Relaxed structures: P4mm PbTiO3(100) on R-3m SrCN2(01-12)

4 cells of PbTiO3(100) on 3 of SrCN2(01-12), with [010] along [2-1-10]; the film is strained by +1.5% and +0.4% in the plane and −0.4% along its normal. The learned potential PET-MAD placed the film on the substrate, for up to three pairs of terminations. DFT then relaxed up to 6 Å on each side of the interface, with the rest of the substrate held and the rest of the film rigid, and the same atoms of each slab alone.

The interface (18 C, 36 N, 60 O, 20 Pb, 18 Sr and 20 Ti atoms), relaxed in r2SCAN+rVV10:
172
Lattice="3.9522 0 0 0 16.599 0 0 0 50.4" pbc="T T F"
N 0.002 2.302 7.375
N 0.002 7.835 7.375
N 0.002 13.368 7.375
C 0.003 1.136 7.728
C 0.003 6.669 7.728
C 0.003 12.202 7.728
Sr 1.979 3.843 7.772
Sr 1.979 9.376 7.772
Sr 1.979 14.909 7.772
N 0.003 5.491 8.111
N 0.003 11.024 8.111
N 0.003 16.557 8.111
N 1.975 3.756 10.336
N 1.975 9.289 10.336
N 1.975 14.822 10.336
C 1.975 2.625 10.811
Sr 0.001 5.396 10.772
C 1.975 8.158 10.811
Sr 0.001 10.929 10.772
C 1.975 13.691 10.811
Sr 0.001 16.462 10.772
N 1.976 1.496 11.291
N 1.976 7.029 11.291
N 1.976 12.562 11.291
N 0 5.188 13.405
N 0 10.721 13.405
N 0 16.254 13.405
Sr 1.976 1.298 13.913
C 0 4.065 13.913
Sr 1.976 6.832 13.913
C 0 9.598 13.913
Sr 1.976 12.364 13.913
C 0 15.131 13.913
N 0 2.942 14.421
N 0 8.475 14.421
N 0 14.008 14.421
N 1.976 1.066 16.523
N 1.976 6.599 16.523
N 1.976 12.132 16.523
Sr 0 2.71 17.031
C 1.976 5.476 17.031
Sr 0 8.243 17.031
C 1.976 11.009 17.031
Sr 0 13.776 17.031
C 1.976 16.543 17.031
N 1.976 4.354 17.539
N 1.976 9.887 17.539
N 1.976 15.42 17.539
N 3.951 2.516 19.59
N 0.002 7.923 19.684
N 3.95 13.686 19.703
Sr 1.978 9.657 20.03
C 3.95 1.399 20.104
C 0 12.507 20.061
Sr 1.976 4.134 20.184
Sr 1.974 15.331 20.19
C 0.002 6.853 20.301
N 0.003 11.336 20.431
N 3.949 0.287 20.628
N 0.002 5.784 20.915
N 1.966 2.251 22.204
N 1.982 9.895 22.505
C 1.977 3.243 22.897
C 1.984 8.808 23.043
Sr 0.005 11.418 23.088
Sr 3.943 0.849 23.301
N 1.982 15.53 23.414
N 1.98 13.07 23.536
C 1.981 14.305 23.464
N 1.989 4.296 23.551
N 1.984 7.721 23.62
Sr 0.004 6.036 23.726
O 1.992 1.427 25.144
O 0.015 3.818 25.612
Ti 1.959 4.104 25.64
O 1.973 10.003 25.56
O 0.002 12.122 25.571
O 0.024 16.15 25.615
O 1.979 5.854 25.726
O 0.01 7.9 25.692
Ti 1.954 8.246 25.689
Ti 1.983 12.494 25.733
Ti 1.938 16.337 25.685
O 1.99 14.202 26.036
Pb 3.945 2.142 27.45
Pb 3.949 10.44 27.42
O 1.988 3.595 27.519
Pb 3.945 6.331 27.599
O 1.987 7.949 27.599
O 1.98 11.985 27.557
Pb 3.945 14.608 27.632
O 1.993 16.38 27.58
O 0.007 3.727 29.457
Ti 1.976 4.027 29.488
O 1.982 5.796 29.452
O 0.006 7.928 29.524
Ti 1.978 8.274 29.516
O 1.98 10.028 29.528
O 0.005 12.068 29.491
Ti 1.977 12.358 29.513
O 1.983 14.133 29.463
O 0.008 16.256 29.536
Ti 1.978 16.589 29.523
O 1.983 1.741 29.564
Pb 0.003 2.2 31.435
O 1.982 3.733 31.435
Pb 0.003 6.35 31.435
O 1.982 7.883 31.435
Pb 0.003 10.5 31.435
O 1.982 12.033 31.435
Pb 0.003 14.65 31.435
O 1.982 16.183 31.435
O 1.982 1.692 33.377
O 0.006 3.753 33.374
Ti 1.981 4.093 33.375
O 1.982 5.841 33.377
O 0.006 7.903 33.374
Ti 1.981 8.242 33.375
O 1.982 9.991 33.377
O 0.006 12.053 33.374
Ti 1.981 12.392 33.375
O 1.982 14.141 33.377
O 0.006 16.203 33.374
Ti 1.981 16.542 33.375
Pb 0.003 2.2 35.317
O 1.982 3.733 35.316
Pb 0.003 6.35 35.317
O 1.982 7.883 35.316
Pb 0.003 10.5 35.317
O 1.982 12.033 35.316
Pb 0.003 14.65 35.317
O 1.982 16.183 35.316
O 1.982 1.692 37.258
O 0.006 3.753 37.256
Ti 1.981 4.093 37.256
O 1.982 5.841 37.258
O 0.006 7.903 37.256
Ti 1.981 8.242 37.256
O 1.982 9.991 37.258
O 0.006 12.053 37.256
Ti 1.981 12.392 37.256
O 1.982 14.141 37.258
O 0.006 16.203 37.256
Ti 1.981 16.542 37.256
Pb 0.011 2.195 39.154
O 1.979 3.728 39.176
Pb 0.011 6.344 39.154
O 1.979 7.878 39.176
Pb 0.011 10.494 39.154
O 1.979 12.028 39.176
Pb 0.011 14.644 39.154
O 1.979 16.178 39.176
O 0.004 3.735 41.137
O 0.004 7.884 41.137
O 0.004 12.034 41.137
O 0.004 16.184 41.137
O 1.976 1.718 41.15
Ti 1.987 4.096 41.165
O 1.976 5.868 41.15
Ti 1.987 8.246 41.165
O 1.976 10.017 41.15
Ti 1.987 12.396 41.165
O 1.976 14.167 41.15
Ti 1.987 16.545 41.165
Pb 0.017 2.355 42.985
O 1.98 3.711 43.001
Pb 0.017 6.505 42.985
O 1.98 7.86 43.001
Pb 0.017 10.654 42.985
O 1.98 12.01 43.001
Pb 0.017 14.804 42.985
O 1.98 16.16 43.001

The strained slab of P4mm PbTiO3(100) alone (60 O, 20 Pb and 20 Ti atoms), relaxed in r2SCAN+rVV10:
100
Lattice="3.9522 0 0 0 16.599 0 0 0 30.72" pbc="T T F"
O 0.029 3.807 6.626
O 0.03 12.107 6.626
O 2.006 5.917 6.691
O 2.006 14.218 6.692
O 2.002 1.583 6.801
Ti 1.97 4.175 6.828
O 0.043 7.928 6.798
O 2.002 9.881 6.801
Ti 1.97 12.475 6.828
O 0.043 16.229 6.797
Ti 1.896 8.072 6.911
Ti 1.896 16.373 6.911
Pb 3.928 2.033 8.243
Pb 3.929 10.332 8.241
O 2.006 3.876 8.611
O 2.006 12.175 8.61
O 1.991 7.859 8.726
O 1.991 16.16 8.726
Pb 3.914 6.213 8.78
Pb 3.913 14.513 8.78
O 1.986 1.732 10.621
O 0.025 3.799 10.632
Ti 1.926 4.037 10.627
O 1.985 5.821 10.61
O 0.007 7.917 10.632
O 1.987 10.032 10.62
O 0.025 12.098 10.632
Ti 1.926 12.336 10.627
O 1.985 14.12 10.609
O 0.006 16.216 10.632
Ti 1.973 8.286 10.658
Ti 1.973 16.585 10.658
Pb 0.004 2.201 12.552
O 1.983 3.734 12.552
Pb 0.004 6.351 12.552
O 1.983 7.884 12.552
Pb 0.004 10.501 12.552
O 1.983 12.034 12.552
Pb 0.004 14.651 12.552
O 1.983 16.184 12.552
O 1.983 1.693 14.494
O 0.007 3.755 14.491
Ti 1.982 4.094 14.492
O 1.983 5.843 14.494
O 0.007 7.904 14.491
Ti 1.982 8.243 14.492
O 1.983 9.992 14.494
O 0.007 12.054 14.491
Ti 1.982 12.393 14.492
O 1.983 14.142 14.494
O 0.007 16.204 14.491
Ti 1.982 16.543 14.492
Pb 0.004 2.201 16.434
O 1.983 3.734 16.433
Pb 0.004 6.351 16.434
O 1.983 7.884 16.433
Pb 0.004 10.501 16.434
O 1.983 12.034 16.433
Pb 0.004 14.651 16.434
O 1.983 16.184 16.433
O 1.983 1.693 18.375
O 0.007 3.755 18.373
Ti 1.982 4.094 18.373
O 1.983 5.843 18.375
O 0.007 7.904 18.373
Ti 1.982 8.243 18.373
O 1.983 9.992 18.375
O 0.007 12.054 18.373
Ti 1.982 12.393 18.373
O 1.983 14.142 18.375
O 0.007 16.204 18.373
Ti 1.982 16.543 18.373
Pb 0.011 2.196 20.27
O 1.98 3.73 20.293
Pb 0.011 6.345 20.27
O 1.98 7.879 20.293
Pb 0.011 10.495 20.27
O 1.98 12.029 20.293
Pb 0.011 14.645 20.27
O 1.98 16.179 20.293
O 1.977 1.719 22.267
O 0.005 3.736 22.254
Ti 1.988 4.097 22.282
O 1.977 5.869 22.267
O 0.005 7.885 22.254
Ti 1.988 8.247 22.282
O 1.977 10.019 22.267
O 0.005 12.035 22.254
Ti 1.988 12.397 22.282
O 1.977 14.168 22.267
O 0.005 16.185 22.254
Ti 1.988 16.547 22.282
Pb 0.018 2.356 24.102
O 1.981 3.712 24.118
Pb 0.018 6.506 24.102
O 1.981 7.862 24.118
Pb 0.018 10.656 24.102
O 1.981 12.011 24.118
Pb 0.018 14.805 24.102
O 1.981 16.161 24.118

The strained slab of P4mm PbTiO3(100) alone (60 O, 20 Pb and 20 Ti atoms), relaxed in r2SCAN+rVV10:
100
Lattice="3.9522 0 0 0 16.599 0 0 0 30.72" pbc="T T F"
O 3.944 1.827 6.658
Pb 1.964 3.196 6.682
O 3.946 5.977 6.658
Pb 1.969 7.345 6.683
O 3.946 10.127 6.658
Pb 1.975 11.496 6.683
O 3.944 14.277 6.658
Pb 1.968 15.645 6.682
Ti 3.943 1.454 8.494
O 1.968 1.807 8.531
O 3.946 3.824 8.501
Ti 3.945 5.603 8.494
O 1.97 5.957 8.531
O 3.946 7.974 8.5
Ti 3.947 9.753 8.494
O 1.97 10.107 8.531
O 3.943 12.124 8.501
Ti 3.944 13.903 8.494
O 1.968 14.257 8.531
O 3.944 16.273 8.5
O 3.945 1.813 10.483
Pb 1.968 3.353 10.509
O 3.946 5.963 10.483
Pb 1.969 7.503 10.509
O 3.946 10.113 10.483
Pb 1.97 11.653 10.509
O 3.945 14.263 10.483
Pb 1.969 15.803 10.509
Ti 3.945 1.456 12.405
O 1.97 1.795 12.405
O 3.946 3.857 12.407
Ti 3.945 5.605 12.405
O 1.97 5.944 12.405
O 3.946 8.006 12.407
Ti 3.945 9.755 12.405
O 1.97 10.094 12.405
O 3.946 12.156 12.407
Ti 3.945 13.905 12.405
O 1.97 14.244 12.405
O 3.946 16.306 12.407
O 3.946 1.815 14.347
Pb 1.967 3.348 14.347
O 3.946 5.965 14.347
Pb 1.967 7.498 14.347
O 3.946 10.114 14.347
Pb 1.967 11.647 14.347
O 3.946 14.264 14.347
Pb 1.967 15.797 14.347
Ti 3.945 1.456 16.287
O 1.97 1.795 16.286
O 3.946 3.857 16.288
Ti 3.945 5.605 16.287
O 1.97 5.944 16.286
O 3.946 8.006 16.288
Ti 3.945 9.755 16.287
O 1.97 10.094 16.286
O 3.946 12.156 16.288
Ti 3.945 13.905 16.287
O 1.97 14.244 16.286
O 3.946 16.306 16.288
O 3.946 1.815 18.228
Pb 1.967 3.348 18.228
O 3.946 5.965 18.228
Pb 1.967 7.498 18.228
O 3.946 10.114 18.228
Pb 1.967 11.647 18.228
O 3.946 14.264 18.228
Pb 1.967 15.797 18.228
Ti 3.933 1.456 20.13
O 1.973 1.778 20.148
Ti 3.933 5.606 20.13
O 1.973 5.928 20.148
Ti 3.933 9.756 20.13
O 1.973 10.078 20.148
Ti 3.933 13.905 20.13
O 1.973 14.228 20.148
O 3.945 3.85 20.157
O 3.945 8 20.157
O 3.945 12.15 20.157
O 3.945 16.299 20.157
O 3.949 1.766 22.1
O 3.949 5.916 22.1
O 3.949 10.065 22.1
O 3.949 14.215 22.1
Pb 1.96 3.444 22.252
Pb 1.96 7.594 22.252
Pb 1.96 11.744 22.252
Pb 1.96 15.893 22.252
Ti 3.938 1.472 23.899
Ti 3.938 5.622 23.899
Ti 3.938 9.772 23.899
Ti 3.938 13.922 23.899
O 3.948 3.861 23.99
O 3.948 8.011 23.99
O 3.948 12.16 23.99
O 3.948 16.31 23.99
O 1.975 1.746 24.063
O 1.975 5.895 24.063
O 1.975 10.045 24.063
O 1.975 14.195 24.063
